Relaxed structures from a DFT study of atomic Cl adsorbed on fluorinated anatase TiO2(001), with 4.7 terminal F per nm²

They can include metastable forms and reference structures, such as a clean host or a free molecule. Learned potentials proposed many of the starting structures, and made any amorphous part.

A slab (ClF12O66Ti36, net moment 1 μB), relaxed in r2SCAN+rVV10 with the first 57 atoms held:
115
Lattice="11.3252 0 0 0 11.3252 0 0 0 27" pbc="T T F"
F 3.768 4.335 5.008
F 7.544 4.325 5
F 11.319 4.337 5.009
F 3.769 6.906 5.009
F 7.546 6.896 5.016
F 11.319 6.907 5.008
O 3.77 1.609 5.82
O 7.545 1.607 5.821
O 11.318 1.609 5.819
O 3.769 9.633 5.819
O 7.543 9.63 5.817
O 11.322 9.633 5.818
Ti 3.769 3.296 6.407
Ti 7.545 3.295 6.405
Ti 11.319 3.296 6.407
Ti 3.769 7.946 6.407
Ti 7.545 7.944 6.408
Ti 11.32 7.946 6.406
Ti 3.769 11.283 6.59
Ti 7.544 11.28 6.59
Ti 11.319 11.283 6.589
O 1.882 3.5 6.858
O 5.658 3.503 6.857
O 9.432 3.503 6.857
O 1.882 7.74 6.858
O 5.657 7.74 6.858
O 9.433 7.743 6.859
O 1.882 11.284 6.949
O 5.657 11.283 6.949
O 9.432 11.28 6.949
O 3.77 3.715 8.383
O 7.545 3.715 8.383
O 11.32 3.714 8.383
O 3.77 7.529 8.384
O 7.545 7.529 8.384
O 11.32 7.528 8.384
O 3.769 11.283 8.504
O 7.545 11.282 8.504
O 11.319 11.285 8.504
Ti 1.884 3.74 8.813
Ti 5.659 3.74 8.813
Ti 9.433 3.74 8.813
Ti 1.882 7.504 8.814
Ti 5.657 7.505 8.814
Ti 9.433 7.505 8.814
Ti 1.882 11.285 8.899
Ti 5.657 11.286 8.899
Ti 9.432 11.286 8.899
O 1.883 5.622 9.229
O 5.657 5.622 9.229
O 9.433 5.622 9.229
O 1.882 1.847 9.27
O 5.657 1.847 9.27
O 9.431 1.847 9.27
O 1.881 9.396 9.271
O 5.657 9.396 9.271
O 9.433 9.396 9.272
O 1.846 3.745 10.797
O 5.694 3.745 10.797
O 9.433 3.736 10.807
O 1.85 7.494 10.832
O 5.69 7.494 10.833
O 9.432 7.504 10.847
O 1.914 11.287 10.874
O 5.626 11.287 10.874
O 9.432 11.291 10.854
Ti 1.92 1.861 11.213
Ti 5.619 1.861 11.214
Ti 9.432 1.864 11.206
Ti 1.805 5.622 11.228
Ti 5.735 5.622 11.227
Ti 9.433 5.633 11.242
Ti 1.902 9.367 11.294
Ti 5.638 9.367 11.294
Ti 9.432 9.387 11.288
O 0.003 1.841 11.603
O 7.537 1.841 11.604
O 3.77 1.942 11.607
O 3.77 5.555 11.602
O 7.568 5.562 11.663
O 11.297 5.562 11.663
O 3.77 9.343 11.675
O 7.545 9.432 11.709
O 11.32 9.432 11.709
O 9.432 1.877 13.166
O 1.898 1.988 13.17
O 5.641 1.987 13.17
O 9.432 5.515 13.224
O 1.851 5.574 13.194
O 5.689 5.574 13.194
O 9.432 9.611 13.244
O 1.879 9.424 13.266
O 5.66 9.424 13.266
Ti 3.77 5.526 13.441
Ti 0.007 1.879 13.493
Ti 7.533 1.879 13.493
Ti 3.769 2.066 13.606
Ti 7.561 5.25 13.682
Ti 11.304 5.25 13.682
Ti 0.004 9.814 13.684
Ti 7.536 9.814 13.684
O 3.769 0.071 13.765
Ti 3.77 9.562 13.762
F 3.77 7.357 13.931
O 3.77 3.833 14.089
O 0.063 0.199 14.204
O 7.477 0.199 14.205
O 7.562 3.569 14.236
O 11.303 3.569 14.236
F 0.002 6.243 15.118
F 7.538 6.243 15.118
F 7.601 8.839 15.131
F 11.264 8.839 15.132
F 3.77 9.366 15.506
Cl 3.768 1.232 15.813

A slab (ClF12O66Ti36, net moment 1 μB), relaxed in r2SCAN+rVV10 with the first 57 atoms held:
115
Lattice="11.3252 0 0 0 11.3252 0 0 0 27" pbc="T T F"
F 3.768 4.335 5.008
F 7.544 4.325 5
F 11.319 4.337 5.009
F 3.769 6.906 5.009
F 7.546 6.896 5.016
F 11.319 6.907 5.008
O 3.77 1.609 5.82
O 7.545 1.607 5.821
O 11.318 1.609 5.819
O 3.769 9.633 5.819
O 7.543 9.63 5.817
O 11.322 9.633 5.818
Ti 3.769 3.296 6.407
Ti 7.545 3.295 6.405
Ti 11.319 3.296 6.407
Ti 3.769 7.946 6.407
Ti 7.545 7.944 6.408
Ti 11.32 7.946 6.406
Ti 3.769 11.283 6.59
Ti 7.544 11.28 6.59
Ti 11.319 11.283 6.589
O 1.882 3.5 6.858
O 5.658 3.503 6.857
O 9.432 3.503 6.857
O 1.882 7.74 6.858
O 5.657 7.74 6.858
O 9.433 7.743 6.859
O 1.882 11.284 6.949
O 5.657 11.283 6.949
O 9.432 11.28 6.949
O 3.77 3.715 8.383
O 7.545 3.715 8.383
O 11.32 3.714 8.383
O 3.77 7.529 8.384
O 7.545 7.529 8.384
O 11.32 7.528 8.384
O 3.769 11.283 8.504
O 7.545 11.282 8.504
O 11.319 11.285 8.504
Ti 1.884 3.74 8.813
Ti 5.659 3.74 8.813
Ti 9.433 3.74 8.813
Ti 1.882 7.504 8.814
Ti 5.657 7.505 8.814
Ti 9.433 7.505 8.814
Ti 1.882 11.285 8.899
Ti 5.657 11.286 8.899
Ti 9.432 11.286 8.899
O 1.883 5.622 9.229
O 5.657 5.622 9.229
O 9.433 5.622 9.229
O 1.882 1.847 9.27
O 5.657 1.847 9.27
O 9.431 1.847 9.27
O 1.881 9.396 9.271
O 5.657 9.396 9.271
O 9.433 9.396 9.272
O 1.884 3.741 10.813
O 5.655 3.741 10.813
O 9.432 3.741 10.803
O 1.877 7.507 10.845
O 5.662 7.507 10.845
O 9.432 7.499 10.85
O 1.849 11.287 10.852
O 5.689 11.287 10.852
O 9.431 11.29 10.857
Ti 1.875 1.871 11.196
Ti 5.663 1.871 11.197
Ti 9.432 1.867 11.196
Ti 1.915 5.629 11.284
Ti 5.625 5.628 11.283
Ti 9.433 5.617 11.278
Ti 1.841 9.375 11.265
Ti 5.697 9.375 11.264
Ti 9.432 9.367 11.271
O 3.769 1.837 11.583
O 7.547 1.882 11.595
O 11.316 1.882 11.594
O -0.001 5.59 11.707
O 3.77 5.599 11.663
O 7.54 5.59 11.707
O 7.557 9.426 11.697
O 11.306 9.426 11.696
O 3.77 9.471 11.656
O 1.881 1.81 13.15
O 5.658 1.809 13.15
O 9.432 1.849 13.157
O 9.432 5.374 13.222
O 1.895 5.462 13.247
O 5.644 5.463 13.248
O 1.863 9.479 13.234
O 5.676 9.477 13.236
O 9.432 9.541 13.252
Ti 3.769 1.814 13.474
Ti 7.544 1.843 13.502
Ti 11.319 1.844 13.501
Ti 3.77 9.479 13.57
Ti 0.003 5.193 13.668
Ti 7.536 5.193 13.668
F 3.769 7.598 13.743
Ti 7.553 9.793 13.702
Ti 11.311 9.794 13.702
Ti 3.77 5.326 13.786
O 3.771 0.011 14.065
O 3.77 3.53 14.067
O 7.542 0.164 14.237
O 11.322 0.165 14.237
O 0.023 3.501 14.259
O 7.516 3.501 14.259
F 11.289 6.258 15.05
F 7.577 6.257 15.051
F 7.547 8.836 15.161
F 11.318 8.837 15.16
F 3.769 5.768 15.484
Cl 3.768 9.897 15.948
